Relaxed surfaces of TeSn2O7 (C2221)

Miller indices refer to the conventional cell with roughly a = 20.8 Å, b = 4.8 Å, c = 4.6 Å. A slab's termination, or an adsorbate's site, needn't be the most stable one. Unless it was free, the lattice is the bulk crystal's, which may come from another functional.

A (100) slab (14 O, 4 Sn and 2 Te atoms), relaxed in r2SCAN+rVV10:
20
Lattice="4.6316 0 0 0 4.8008 0 0 0 24.6956" pbc="T T F"
O 1.994 0.214 6.634
Te 2.187 0.034 8.382
O 3.552 1.359 8.479
O 0.941 3.397 8.482
O 1.306 0.894 9.94
Sn 4.53 2.408 9.857
O 3.133 3.922 9.919
O 3.616 1.499 11.531
O 0.825 3.313 11.528
Sn 2.231 4.798 11.587
Sn 4.546 2.403 13.108
O 1.301 0.901 13.164
O 3.141 3.889 13.168
O 3.622 1.506 14.756
O 0.817 3.279 14.777
Sn 2.214 4.793 14.839
O 1.236 1.041 16.217
O 3.256 3.804 16.213
Te 4.503 2.367 16.313
O 4.31 2.187 18.062

A (311) slab (56 O, 16 Sn and 8 Te atoms), relaxed in r2SCAN+rVV10 with the first 33 atoms held:
80
Lattice="6.6708 0 0 1.4882 11.5535 0 0 0 27.8255" pbc="T T F"
O 4.818 11.011 11.551
O 1.646 4.043 11.671
O 2.657 9.094 11.937
Sn 4.704 8.972 11.991
O 6.751 9.006 12.12
O 6.244 2.267 12.205
O 4.649 6.993 12.474
O 3.403 2.06 12.635
Sn 1.369 10.559 12.753
Te 4.824 3.321 12.976
O 1.362 0.299 13.14
O 1.544 6.669 13.15
Te 3.216 0.285 13.367
O 5.069 0.117 13.52
O 6.098 4.771 13.495
Sn 1.488 4.601 13.59
O 3.55 4.633 13.783
O 4.59 9.904 13.857
O 1.33 2.754 14.355
Sn 4.824 6.187 14.352
O 1.602 9.568 14.556
O 5.101 2.6 14.676
O 6.112 7.652 14.942
Sn 1.488 7.53 14.996
O 3.535 7.563 15.125
O 3.028 0.825 15.21
O 1.433 5.551 15.479
O 0.188 0.618 15.64
Sn 4.824 9.117 15.758
Te 1.608 1.879 15.981
O 6.306 10.41 16.145
O 4.999 5.226 16.155
Te 1.488 10.396 16.372
O 1.349 9.565 7.095
O 5.985 7.802 7.394
O 3.249 7.666 7.597
Sn 1.267 7.647 7.799
O 1.048 5.69 8.285
Sn 4.618 8.902 8.311
O 6.576 0.956 8.514
Sn 7.94 10.537 8.83
O 5.843 10.553 8.803
O 3.368 10.467 8.972
O 2.958 3.995 9.134
O 6.64 3.528 9.563
O 1.174 8.59 9.595
Sn 3.125 0.389 9.751
Te 1.472 4.721 9.896
O 4.545 1.759 10.054
O 4.78 8.033 10.153
Te 6.45 1.716 10.251
O 1.689 1.615 10.413
O 2.655 6.293 10.487
Sn 4.681 6.026 10.698
O 6.741 6.064 10.69
O 7.836 11.359 10.844
O 4.527 4.174 11.33
Sn 1.347 7.637 11.344
O 2.858 3.402 16.462
Sn 4.916 3.207 16.591
O 3.328 10.153 16.618
O 6.991 3.223 16.821
O 1.339 8.432 16.87
O 4.773 1.316 17.302
Sn 1.576 4.741 17.27
O 4.987 8.04 17.633
O 1.898 1.236 17.653
Sn 4.909 5.858 18.138
O 2.828 6.107 18.073
O 7.922 10.841 18.243
O 6.998 5.99 18.261
O 4.787 3.94 18.45
Sn 1.552 7.623 18.722
Te 4.906 0.3 18.796
O 4.996 10.627 18.85
Te 4.897 8.616 19.492
O 2.959 8.758 19.555
O 6.839 8.647 19.722
O 4.834 6.773 19.929
O 5.273 1 20.375

A (710) slab (70 O, 20 Sn and 10 Te atoms), relaxed in r2SCAN+rVV10:
100
Lattice="4.6316 0 0 0 19.7692 0 0 0 26.3495" pbc="T T F"
O 2.711 10.791 6.267
O 0.138 14.835 6.713
O 0.847 3.387 7.235
O 1.539 6.199 7.166
O 1.37 0.465 7.336
O 0.929 9.102 7.274
O 1.042 17.291 7.353
Te 2.417 10.19 7.905
Sn 0.263 7.416 8.044
Sn 2.161 4.588 8.132
Te 4.618 15.902 8.12
Sn 0.153 1.798 8.154
Sn 2.078 18.66 8.334
O 3.222 8.561 8.694
O 3.697 11.32 8.711
O 3.399 17.179 8.723
O 3.759 5.822 8.811
O 3.212 2.978 8.915
O 3.387 14.44 8.857
O 3.612 0.222 9.046
O 1.202 13.037 9.64
O 1.455 10.19 9.672
O 1.083 15.761 9.726
O 0.959 7.373 9.937
O 0.956 1.569 10.021
O 1.362 4.478 9.989
O 1.065 18.611 10.035
Sn 0.047 11.606 10.418
Te 2.292 14.402 10.367
Sn 4.59 5.77 10.716
Sn 2.37 8.635 10.703
Te 4.546 0.062 10.817
Sn 2.286 2.847 10.903
O 3.3 12.872 11.286
O 3.384 15.624 11.289
O 3.756 9.94 11.378
O 3.396 18.415 11.413
O 3.426 1.353 11.55
O 3.593 4.238 11.647
O 3.267 7.05 11.58
O 1.287 14.237 12.119
O 0.982 11.429 12.298
O 1.12 17.164 12.267
O 1.077 0.096 12.372
O 1.083 2.927 12.517
O 0.953 5.621 12.53
O 1.389 8.55 12.491
Sn 4.595 15.661 12.869
Te 2.261 18.465 12.958
Sn 2.336 12.717 13.119
Sn 0.02 9.866 13.23
Te 4.577 4.118 13.391
Sn 2.279 6.922 13.481
O 3.269 16.963 13.819
O 3.399 19.656 13.832
O 3.704 14.034 13.858
O 3.393 2.718 13.978
O 3.436 5.419 14.083
O 3.297 11.155 14.051
O 3.603 8.347 14.231
O 1.277 18.345 14.702
O 1.111 1.461 14.799
O 0.951 15.534 14.769
O 1.08 4.168 14.936
O 1.44 12.643 14.971
O 1.068 6.96 15.06
O 0.984 9.711 15.063
Sn 4.602 19.737 15.446
Te 2.23 2.752 15.532
Sn 0.054 13.948 15.647
Sn 2.274 16.813 15.634
Sn 2.362 10.978 15.932
Te 4.608 8.181 15.983
O 3.272 1.246 16.329
O 3.381 3.972 16.315
O 3.274 15.21 16.413
O 3.677 18.106 16.36
O 3.399 6.823 16.624
O 3.517 9.546 16.709
O 3.771 12.393 16.677
O 1.296 2.592 17.303
O 0.896 19.606 17.435
O 1.071 8.143 17.492
O 1.444 16.761 17.538
O 1.083 5.404 17.627
O 1.381 11.263 17.639
O 0.906 14.023 17.656
Sn 4.394 3.923 18.015
Sn 2.469 1.016 18.196
Te 2.302 6.682 18.229
Sn 4.476 17.995 18.217
Sn 2.579 15.167 18.306
Te 0.101 12.394 18.445
O 3.686 2.349 19.013
O 3.358 5.292 18.997
O 3.245 13.481 19.076
O 3.162 19.196 19.114
O 3.855 16.384 19.183
O 2.454 7.748 19.637
O 0.395 11.792 20.083

A (100) slab (28 O, 8 Sn and 4 Te atoms), relaxed in r2SCAN+rVV10 with the first 26 atoms held:
40
Lattice="4.6316 0 0 0 4.8008 0 0 0 35.1111" pbc="T T F"
O 3.664 1.544 11.517
O 0.968 3.257 11.517
Sn 2.316 0 11.603
Sn 0 2.4 13.092
O 1.348 0.857 13.178
O 3.284 3.944 13.178
O 3.632 1.594 14.74
O 0.999 3.206 14.74
Sn 2.316 0 14.852
O 1.135 0.92 16.186
O 3.497 3.881 16.186
Te 0 2.4 16.271
O 3.474 1.544 17.556
O 1.158 3.257 17.556
Te 2.316 2.4 18.84
O 1.181 0.92 18.925
O 3.451 3.881 18.925
Sn 0 0 20.259
O 3.315 1.594 20.371
O 1.316 3.206 20.371
O 0.968 0.857 21.933
O 3.664 3.944 21.933
Sn 2.316 2.4 22.019
Sn 0 0 23.508
O 3.284 1.544 23.594
O 1.348 3.257 23.594
O 2.073 0.218 6.643
Te 2.277 0.035 8.39
O 3.623 1.381 8.476
O 1.06 3.374 8.482
Sn 4.621 2.411 9.849
O 1.37 0.866 9.947
O 3.25 3.95 9.927
O 0.934 0.85 25.185
O 3.686 3.935 25.165
Sn 2.305 2.39 25.262
O 3.376 1.427 26.629
O 1.307 3.42 26.635
Te 4.593 4.766 26.721
O 4.389 4.583 28.468
